Relaxed structures from a DFT study of In on Ir's site at the 1/2⟨110⟩ 60° dislocation in Ir (Fm-3m)

They can include metastable forms and reference structures, such as a clean host or a free molecule. Learned potentials proposed many of the starting structures, and made any amorphous part.

The defect in the dipole's cell (InIr629), relaxed in PBEsol with the first 420 atoms held:
630
Lattice="41.2196 0 -0.6772 1.2199 26.5685 0.7014 0 0 8.1259" pbc="T T T"
Ir 24.336 1.26 -0.314
Ir 35.643 3.057 -0.193
Ir 30.854 3.17 -0.224
Ir 26.027 3.374 -0.24
Ir 32.51 5.323 -0.163
Ir 27.737 5.492 -0.171
Ir 22.82 5.698 -0.175
Ir 40.429 3.069 -0.131
Ir 37.247 5.254 -0.142
Ir 34.148 7.5 -0.118
Ir 38.822 7.468 -0.115
Ir 29.502 7.641 -0.119
Ir 24.94 7.872 -0.109
Ir 20.484 8.04 -0.073
Ir 26.536 10.019 -0.053
Ir 16.011 7.983 0.024
Ir 21.998 10.23 -0.01
Ir 23.564 12.403 0.025
Ir 17.475 10.246 0.074
Ir 19.005 12.484 0.07
Ir 15.953 14.682 0.139
Ir 20.551 14.695 0.09
Ir 22.118 16.889 0.12
Ir 12.946 10.178 0.213
Ir 14.444 12.432 0.158
Ir 11.351 14.57 0.23
Ir 23.715 19.074 0.159
Ir 11.497 7.925 0.259
Ir 9.859 12.287 0.304
Ir 23.893 25.694 0.313
Ir 8.376 9.992 0.387
Ir 5.27 12.09 0.448
Ir 6.76 14.384 0.36
Ir 2.274 7.549 0.544
Ir 6.922 7.704 0.468
Ir 3.773 9.811 0.503
Ir 2.463 0.949 0.604
Ir 3.997 3.19 0.607
Ir 0.762 5.301 0.563
Ir 5.506 5.436 0.586
Ir 7.292 1.122 0.678
Ir 8.803 3.365 0.669
Ir 10.305 5.602 0.677
Ir 12.145 1.304 0.775
Ir 17.028 1.386 0.948
Ir 13.699 3.519 0.879
Ir 21.9 1.357 1.022
Ir 18.641 3.585 1.041
Ir 26.766 1.15 1.052
Ir 33.252 3.097 1.143
Ir 28.447 3.265 1.122
Ir 23.597 3.489 1.104
Ir 15.245 5.711 1.092
Ir 38.034 3.048 1.187
Ir 34.88 5.274 1.2
Ir 39.614 5.263 1.228
Ir 30.131 5.398 1.186
Ir 25.317 5.599 1.183
Ir 20.22 5.746 1.175
Ir 36.484 7.469 1.239
Ir 41.159 7.496 1.235
Ir 31.819 7.558 1.235
Ir 27.206 7.746 1.238
Ir 18.258 8.008 1.315
Ir 22.705 7.995 1.259
Ir 24.265 10.141 1.319
Ir 19.733 10.259 1.379
Ir 25.842 12.299 1.363
Ir 21.284 12.469 1.398
Ir 22.851 14.649 1.43
Ir 5.482 23.209 1.39
Ir 6.988 25.452 1.382
Ir 13.752 7.978 1.495
Ir 15.216 10.219 1.49
Ir 16.726 12.467 1.462
Ir 13.652 14.636 1.533
Ir 18.251 14.704 1.465
Ir 15.171 16.891 1.512
Ir 19.802 16.921 1.481
Ir 12.038 19.034 1.535
Ir 16.707 19.131 1.51
Ir 21.382 19.122 1.511
Ir 8.789 21.141 1.481
Ir 13.537 21.285 1.504
Ir 18.272 21.353 1.531
Ir 10.291 23.387 1.456
Ir 15.081 23.522 1.514
Ir 11.82 25.629 1.454
Ir 12.154 12.372 1.579
Ir 9.054 14.484 1.645
Ir 10.546 16.768 1.584
Ir 7.398 18.868 1.626
Ir 23.007 21.306 1.554
Ir 24.653 23.467 1.613
Ir 19.867 23.557 1.579
Ir 16.652 25.742 1.564
Ir 21.483 25.749 1.647
Ir 9.222 7.81 1.74
Ir 10.664 10.097 1.656
Ir 7.565 12.187 1.735
Ir 5.95 16.577 1.71
Ir 26.309 25.604 1.682
Ir 6.079 9.893 1.807
Ir 4.466 14.286 1.794
Ir 0.049 0.886 1.904
Ir 1.602 3.119 1.934
Ir 3.131 5.362 1.928
Ir 4.603 7.618 1.871
Ir 1.461 9.747 1.895
Ir 2.972 12.011 1.86
Ir 4.875 1.031 1.997
Ir 6.399 3.274 1.99
Ir 7.892 5.521 1.958
Ir 9.719 1.218 2.072
Ir 11.224 3.461 2.081
Ir 14.583 1.353 2.225
Ir 19.468 1.397 2.347
Ir 16.165 3.555 2.34
Ir 12.782 5.647 2.277
Ir 24.336 1.26 2.395
Ir 21.138 3.581 2.435
Ir 35.643 3.057 2.515
Ir 30.854 3.17 2.485
Ir 26.027 3.374 2.469
Ir 32.51 5.323 2.546
Ir 27.737 5.492 2.538
Ir 17.706 5.741 2.507
Ir 22.82 5.698 2.534
Ir 40.429 3.069 2.577
Ir 37.247 5.254 2.567
Ir 34.148 7.5 2.59
Ir 38.822 7.468 2.594
Ir 29.502 7.641 2.589
Ir 24.94 7.872 2.6
Ir 20.484 8.04 2.636
Ir 16.011 7.983 2.732
Ir 26.536 10.019 2.656
Ir 21.998 10.23 2.698
Ir 23.564 12.403 2.733
Ir 4.559 25.355 2.693
Ir 17.475 10.246 2.783
Ir 19.005 12.484 2.778
Ir 15.953 14.682 2.848
Ir 20.551 14.695 2.799
Ir 17.486 16.921 2.847
Ir 22.118 16.889 2.828
Ir 6.395 21.055 2.807
Ir 11.166 21.22 2.848
Ir 7.888 23.301 2.78
Ir 12.688 23.464 2.837
Ir 9.407 25.544 2.772
Ir 12.946 10.178 2.922
Ir 14.444 12.432 2.867
Ir 11.351 14.57 2.938
Ir 12.857 16.839 2.896
Ir 9.711 18.96 2.923
Ir 14.371 19.093 2.871
Ir 19.045 19.142 2.863
Ir 23.715 19.074 2.867
Ir 15.905 21.333 2.87
Ir 20.639 21.343 2.898
Ir 17.475 23.554 2.904
Ir 14.233 25.7 2.857
Ir 11.497 7.925 2.968
Ir 9.859 12.287 3.013
Ir 8.244 16.68 2.993
Ir 22.258 23.529 2.953
Ir 23.893 25.694 3.022
Ir 19.07 25.762 2.969
Ir 8.376 9.992 3.096
Ir 6.76 14.384 3.069
Ir 5.106 18.754 3.079
Ir 6.922 7.704 3.177
Ir 3.773 9.811 3.212
Ir 5.27 12.09 3.156
Ir 2.463 0.949 3.312
Ir 3.997 3.19 3.316
Ir 0.762 5.301 3.272
Ir 5.506 5.436 3.295
Ir 2.274 7.549 3.253
Ir 7.292 1.122 3.386
Ir 8.803 3.365 3.377
Ir 10.305 5.602 3.386
Ir 12.145 1.304 3.484
Ir 13.699 3.519 3.587
Ir 17.028 1.386 3.657
Ir 21.9 1.357 3.731
Ir 18.641 3.585 3.749
Ir 26.766 1.15 3.761
Ir 28.447 3.265 3.831
Ir 23.597 3.489 3.813
Ir 15.245 5.711 3.801
Ir 38.034 3.048 3.895
Ir 33.252 3.097 3.852
Ir 34.88 5.274 3.908
Ir 39.614 5.263 3.937
Ir 30.131 5.398 3.894
Ir 25.317 5.599 3.892
Ir 20.22 5.746 3.883
Ir 36.484 7.469 3.947
Ir 41.159 7.496 3.944
Ir 31.819 7.558 3.943
Ir 27.206 7.746 3.947
Ir 18.258 8.008 4.023
Ir 22.705 7.995 3.968
Ir 24.265 10.141 4.028
Ir 19.733 10.259 4.088
Ir 25.842 12.299 4.071
Ir 21.284 12.469 4.106
Ir 22.851 14.649 4.139
Ir 5.482 23.209 4.098
Ir 6.988 25.452 4.091
Ir 13.752 7.978 4.203
Ir 15.216 10.219 4.199
Ir 16.726 12.467 4.17
Ir 13.652 14.636 4.241
Ir 18.251 14.704 4.174
Ir 15.171 16.891 4.221
Ir 19.802 16.921 4.19
Ir 12.038 19.034 4.244
Ir 16.707 19.132 4.218
Ir 21.382 19.122 4.219
Ir 8.789 21.141 4.19
Ir 13.537 21.285 4.213
Ir 18.272 21.353 4.239
Ir 10.291 23.387 4.164
Ir 15.081 23.522 4.222
Ir 11.82 25.629 4.163
Ir 12.154 12.372 4.288
Ir 10.546 16.768 4.292
Ir 7.398 18.868 4.335
Ir 23.007 21.306 4.263
Ir 24.653 23.467 4.322
Ir 19.867 23.557 4.287
Ir 16.652 25.742 4.273
Ir 9.222 7.81 4.449
Ir 10.664 10.097 4.365
Ir 7.565 12.187 4.444
Ir 9.054 14.484 4.353
Ir 5.95 16.577 4.419
Ir 26.309 25.604 4.39
Ir 21.483 25.749 4.355
Ir 6.079 9.893 4.516
Ir 4.466 14.286 4.503
Ir 0.049 0.886 4.613
Ir 1.602 3.119 4.642
Ir 3.131 5.362 4.637
Ir 4.603 7.618 4.579
Ir 1.461 9.747 4.604
Ir 2.972 12.011 4.569
Ir 4.875 1.031 4.705
Ir 6.399 3.274 4.699
Ir 7.892 5.521 4.667
Ir 9.719 1.218 4.78
Ir 11.224 3.461 4.79
Ir 14.583 1.353 4.933
Ir 16.165 3.555 5.048
Ir 12.782 5.647 4.985
Ir 24.336 1.26 5.103
Ir 19.468 1.397 5.056
Ir 21.138 3.581 5.144
Ir 35.643 3.057 5.224
Ir 30.854 3.17 5.194
Ir 26.027 3.374 5.178
Ir 27.737 5.492 5.246
Ir 17.706 5.741 5.216
Ir 22.82 5.698 5.243
Ir 40.429 3.069 5.286
Ir 32.51 5.323 5.254
Ir 37.247 5.254 5.275
Ir 34.148 7.5 5.299
Ir 38.822 7.468 5.302
Ir 29.502 7.641 5.298
Ir 24.94 7.872 5.308
Ir 20.484 8.04 5.344
Ir 16.011 7.983 5.441
Ir 26.536 10.019 5.365
Ir 21.998 10.23 5.407
Ir 23.564 12.403 5.442
Ir 4.559 25.355 5.402
Ir 17.475 10.246 5.492
Ir 19.005 12.484 5.487
Ir 20.551 14.695 5.508
Ir 22.118 16.889 5.537
Ir 6.395 21.055 5.516
Ir 7.888 23.301 5.489
Ir 12.688 23.464 5.546
Ir 9.407 25.544 5.481
Ir 12.946 10.178 5.63
Ir 14.444 12.432 5.576
Ir 11.351 14.57 5.647
Ir 15.953 14.682 5.556
Ir 12.857 16.839 5.605
Ir 17.486 16.921 5.556
Ir 9.711 18.96 5.631
Ir 14.371 19.093 5.58
Ir 19.045 19.142 5.572
Ir 23.715 19.074 5.576
Ir 11.166 21.22 5.557
Ir 15.905 21.333 5.579
Ir 20.639 21.343 5.607
Ir 17.475 23.554 5.613
Ir 14.233 25.7 5.565
Ir 11.497 7.925 5.676
Ir 9.859 12.287 5.722
Ir 8.244 16.68 5.702
Ir 22.258 23.529 5.662
Ir 23.893 25.694 5.73
Ir 19.07 25.762 5.678
Ir 8.376 9.992 5.804
Ir 6.76 14.384 5.778
Ir 5.106 18.754 5.788
Ir 6.922 7.704 5.885
Ir 3.773 9.811 5.921
Ir 5.27 12.09 5.865
Ir 2.463 0.949 6.021
Ir 3.997 3.19 6.024
Ir 0.762 5.301 5.981
Ir 5.506 5.436 6.003
Ir 2.274 7.549 5.961
Ir 7.292 1.122 6.095
Ir 8.803 3.365 6.086
Ir 10.305 5.602 6.094
Ir 12.145 1.304 6.192
Ir 13.699 3.519 6.296
Ir 17.028 1.386 6.366
Ir 21.9 1.357 6.439
Ir 26.766 1.15 6.47
Ir 28.447 3.265 6.539
Ir 23.597 3.489 6.521
Ir 18.641 3.585 6.458
Ir 15.245 5.711 6.509
Ir 38.034 3.048 6.604
Ir 33.252 3.097 6.561
Ir 34.88 5.274 6.617
Ir 39.614 5.263 6.645
Ir 30.131 5.398 6.603
Ir 25.317 5.599 6.6
Ir 20.22 5.746 6.592
Ir 36.484 7.469 6.656
Ir 41.159 7.496 6.652
Ir 31.819 7.558 6.652
Ir 27.206 7.746 6.655
Ir 18.258 8.008 6.732
Ir 22.705 7.995 6.677
Ir 24.265 10.141 6.737
Ir 19.733 10.259 6.796
Ir 25.842 12.299 6.78
Ir 21.284 12.469 6.815
Ir 22.851 14.649 6.848
Ir 5.482 23.209 6.807
Ir 6.988 25.452 6.799
Ir 13.752 7.978 6.912
Ir 15.216 10.219 6.908
Ir 16.726 12.467 6.879
Ir 18.251 14.704 6.882
Ir 15.171 16.891 6.929
Ir 19.802 16.921 6.899
Ir 16.707 19.132 6.927
Ir 21.382 19.122 6.928
Ir 8.789 21.141 6.899
Ir 13.537 21.285 6.922
Ir 18.272 21.353 6.948
Ir 10.291 23.387 6.873
Ir 15.081 23.522 6.931
Ir 11.82 25.629 6.871
Ir 12.154 12.372 6.997
Ir 13.652 14.636 6.95
Ir 10.546 16.768 7.001
Ir 7.398 18.868 7.043
Ir 12.038 19.034 6.952
Ir 23.007 21.306 6.971
Ir 24.653 23.467 7.03
Ir 19.867 23.557 6.996
Ir 16.652 25.742 6.982
Ir 10.664 10.097 7.074
Ir 9.054 14.484 7.062
Ir 5.95 16.577 7.128
Ir 26.309 25.604 7.099
Ir 21.483 25.749 7.064
Ir 9.222 7.81 7.158
Ir 6.079 9.893 7.224
Ir 7.565 12.187 7.153
Ir 4.466 14.286 7.211
Ir 0.049 0.886 7.322
Ir 3.131 5.362 7.346
Ir 4.603 7.618 7.288
Ir 1.461 9.747 7.313
Ir 2.972 12.011 7.277
Ir 4.875 1.031 7.414
Ir 1.602 3.119 7.351
Ir 6.399 3.274 7.407
Ir 7.892 5.521 7.376
Ir 9.719 1.218 7.489
Ir 11.224 3.461 7.498
Ir 14.583 1.353 7.642
Ir 12.782 5.647 7.694
Ir 19.468 1.397 7.765
Ir 16.165 3.555 7.757
Ir 21.138 3.581 7.852
Ir 17.706 5.741 7.925
Ir 4.559 25.355 8.11
Ir 6.395 21.055 8.225
Ir 7.888 23.301 8.198
Ir 9.407 25.544 8.19
Ir 12.857 16.839 8.313
Ir 17.486 16.921 8.265
Ir 9.711 18.96 8.34
Ir 14.371 19.093 8.289
Ir 19.045 19.142 8.28
Ir 11.166 21.22 8.266
Ir 15.905 21.333 8.287
Ir 20.639 21.343 8.316
Ir 12.688 23.464 8.254
Ir 17.475 23.554 8.321
Ir 14.233 25.7 8.274
Ir 8.244 16.68 8.411
Ir 22.258 23.529 8.371
Ir 19.07 25.762 8.387
Ir 5.106 18.754 8.497
Ir 34.021 0.877 -0.259
Ir 29.189 1.041 -0.291
Ir 38.854 0.859 -0.189
Ir 35.735 9.692 -0.086
Ir 40.366 9.7 -0.111
Ir 31.112 9.806 -0.073
Ir 37.293 11.897 -0.064
Ir 38.823 14.131 -0.055
Ir 40.339 16.377 -0.074
Ir 41.807 18.626 -0.055
Ir 32.692 11.974 -0.036
Ir 28.117 12.179 -0.007
Ir 34.264 14.152 -0.002
Ir 29.704 14.345 0.034
Ir 35.826 16.327 0.006
Ir 25.144 14.569 0.063
Ir 31.282 16.498 0.08
Ir 26.725 16.739 0.108
Ir 32.845 18.63 0.107
Ir 37.324 18.574 0.067
Ir 28.332 18.901 0.162
Ir 30.184 21.045 0.212
Ir 35.262 20.96 0.179
Ir 25.383 21.24 0.206
Ir 40.244 20.882 0.27
Ir 31.902 23.157 0.292
Ir 27.057 23.378 0.269
Ir 28.732 25.496 0.34
Ir 3.664 16.477 0.445
Ir 36.874 23.047 0.353
Ir 38.475 25.226 0.431
Ir 33.594 25.292 0.37
Ir 2.172 14.21 0.515
Ir 41.783 23.074 0.468
Ir 0.671 11.95 0.552
Ir 31.608 0.945 1.076
Ir 36.435 0.851 1.122
Ir 33.42 9.734 1.275
Ir 38.051 9.679 1.258
Ir 28.818 9.904 1.289
Ir 34.99 11.924 1.307
Ir 39.591 11.912 1.263
Ir 30.401 12.074 1.334
Ir 36.545 14.118 1.331
Ir 41.104 14.158 1.253
Ir 38.07 16.362 1.338
Ir 3.972 20.984 1.344
Ir 2.134 25.278 1.272
Ir 31.977 14.213 1.373
Ir 27.428 14.465 1.405
Ir 33.541 16.353 1.406
Ir 29.012 16.628 1.45
Ir 39.541 18.628 1.401
Ir 24.426 16.828 1.468
In 35.069 18.68 1.49
Ir 30.626 18.78 1.506
Ir 26.034 19 1.514
Ir 32.654 20.927 1.57
Ir 37.757 20.864 1.589
Ir 27.771 21.151 1.566
Ir 29.471 23.271 1.632
Ir 39.326 23.045 1.743
Ir 34.351 23.054 1.658
Ir 36.032 25.228 1.749
Ir 31.16 25.386 1.705
Ir 40.914 25.243 1.848
Ir 1.385 16.408 1.885
Ir 2.837 18.653 1.852
Ir 34.021 0.878 2.45
Ir 29.19 1.041 2.417
Ir 1.478 20.936 2.427
Ir 38.855 0.86 2.52
Ir 35.734 9.692 2.622
Ir 40.367 9.7 2.597
Ir 31.112 9.805 2.635
Ir 37.293 11.894 2.641
Ir 40.338 16.376 2.631
Ir 41.808 18.622 2.647
Ir 32.691 11.972 2.677
Ir 28.117 12.179 2.701
Ir 38.823 14.129 2.653
Ir 34.264 14.153 2.71
Ir 29.705 14.345 2.744
Ir 35.82 16.324 2.74
Ir 3.046 23.115 2.666
Ir 25.144 14.57 2.772
Ir 31.283 16.501 2.787
Ir 26.724 16.739 2.816
Ir 37.325 18.578 2.82
Ir 32.829 18.643 2.893
Ir 28.333 18.9 2.864
Ir 30.184 21.044 2.922
Ir 25.383 21.24 2.915
Ir 40.245 20.883 2.985
Ir 35.271 20.965 3.004
Ir 31.903 23.157 2.994
Ir 27.057 23.378 2.978
Ir 28.732 25.496 3.048
Ir 36.882 23.048 3.058
Ir 38.48 25.229 3.141
Ir 33.595 25.292 3.073
Ir 2.172 14.21 3.224
Ir 3.664 16.476 3.153
Ir 41.784 23.074 3.178
Ir 0.671 11.951 3.261
Ir 31.605 0.949 3.784
Ir 36.435 0.851 3.831
Ir 33.42 9.734 3.984
Ir 38.051 9.681 3.969
Ir 28.818 9.904 3.998
Ir 34.991 11.914 4.015
Ir 39.592 11.91 3.971
Ir 30.4 12.07 4.043
Ir 36.547 14.111 4.041
Ir 41.104 14.159 3.961
Ir 38.083 16.347 4.048
Ir 2.134 25.278 3.981
Ir 31.984 14.233 4.08
Ir 27.428 14.464 4.113
Ir 33.558 16.407 4.113
Ir 39.56 18.61 4.099
Ir 3.972 20.985 4.053
Ir 29.007 16.624 4.158
Ir 24.426 16.827 4.177
Ir 35.075 18.596 4.245
Ir 30.594 18.775 4.218
Ir 26.035 19 4.223
Ir 37.773 20.866 4.297
Ir 32.663 20.951 4.279
Ir 27.771 21.151 4.274
Ir 29.475 23.271 4.341
Ir 34.336 23.082 4.374
Ir 31.16 25.388 4.413
Ir 39.322 23.046 4.453
Ir 36.033 25.229 4.457
Ir 1.386 16.409 4.593
Ir 2.84 18.652 4.56
Ir 40.912 25.243 4.556
Ir 29.189 1.04 5.126
Ir 1.485 20.935 5.137
Ir 34.019 0.879 5.158
Ir 38.851 0.856 5.228
Ir 35.736 9.688 5.331
Ir 40.367 9.702 5.306
Ir 31.113 9.806 5.344
Ir 40.344 16.369 5.34
Ir 37.289 11.909 5.351
Ir 32.692 11.98 5.384
Ir 28.117 12.181 5.41
Ir 38.828 14.126 5.361
Ir 34.263 14.151 5.417
Ir 35.824 16.34 5.438
Ir 41.792 18.629 5.367
Ir 3.048 23.116 5.375
Ir 29.707 14.347 5.452
Ir 25.144 14.57 5.481
Ir 31.283 16.503 5.497
Ir 26.723 16.741 5.525
Ir 37.318 18.581 5.505
Ir 32.842 18.657 5.56
Ir 28.346 18.901 5.578
Ir 30.184 21.046 5.63
Ir 25.383 21.241 5.624
Ir 35.191 20.894 5.654
Ir 40.238 20.887 5.689
Ir 31.894 23.161 5.706
Ir 27.058 23.379 5.687
Ir 36.834 23.031 5.764
Ir 38.466 25.219 5.849
Ir 33.596 25.289 5.783
Ir 28.732 25.497 5.757
Ir 2.172 14.21 5.933
Ir 3.663 16.476 5.862
Ir 41.786 23.073 5.886
Ir 0.671 11.952 5.97
Ir 31.606 0.949 6.494
Ir 36.435 0.851 6.539
Ir 33.42 9.734 6.692
Ir 38.051 9.681 6.675
Ir 28.818 9.904 6.706
Ir 34.991 11.916 6.724
Ir 39.591 11.91 6.681
Ir 30.399 12.069 6.75
Ir 36.548 14.109 6.742
Ir 41.104 14.158 6.673
Ir 38.085 16.349 6.748
Ir 2.134 25.278 6.69
Ir 31.983 14.232 6.791
Ir 27.428 14.464 6.822
Ir 33.554 16.403 6.833
Ir 35.086 18.558 6.832
Ir 39.556 18.618 6.811
Ir 3.97 20.985 6.76
Ir 29.006 16.624 6.868
Ir 24.426 16.827 6.885
Ir 30.599 18.777 6.93
Ir 26.033 19 6.931
Ir 32.654 20.947 6.989
Ir 37.766 20.87 7.009
Ir 27.772 21.151 6.983
Ir 29.475 23.272 7.049
Ir 34.327 23.086 7.079
Ir 31.16 25.388 7.123
Ir 39.328 23.045 7.159
Ir 36.03 25.227 7.167
Ir 1.387 16.41 7.302
Ir 2.84 18.652 7.266
Ir 40.913 25.244 7.265
Ir 1.487 20.937 7.847
Ir 3.05 23.116 8.084
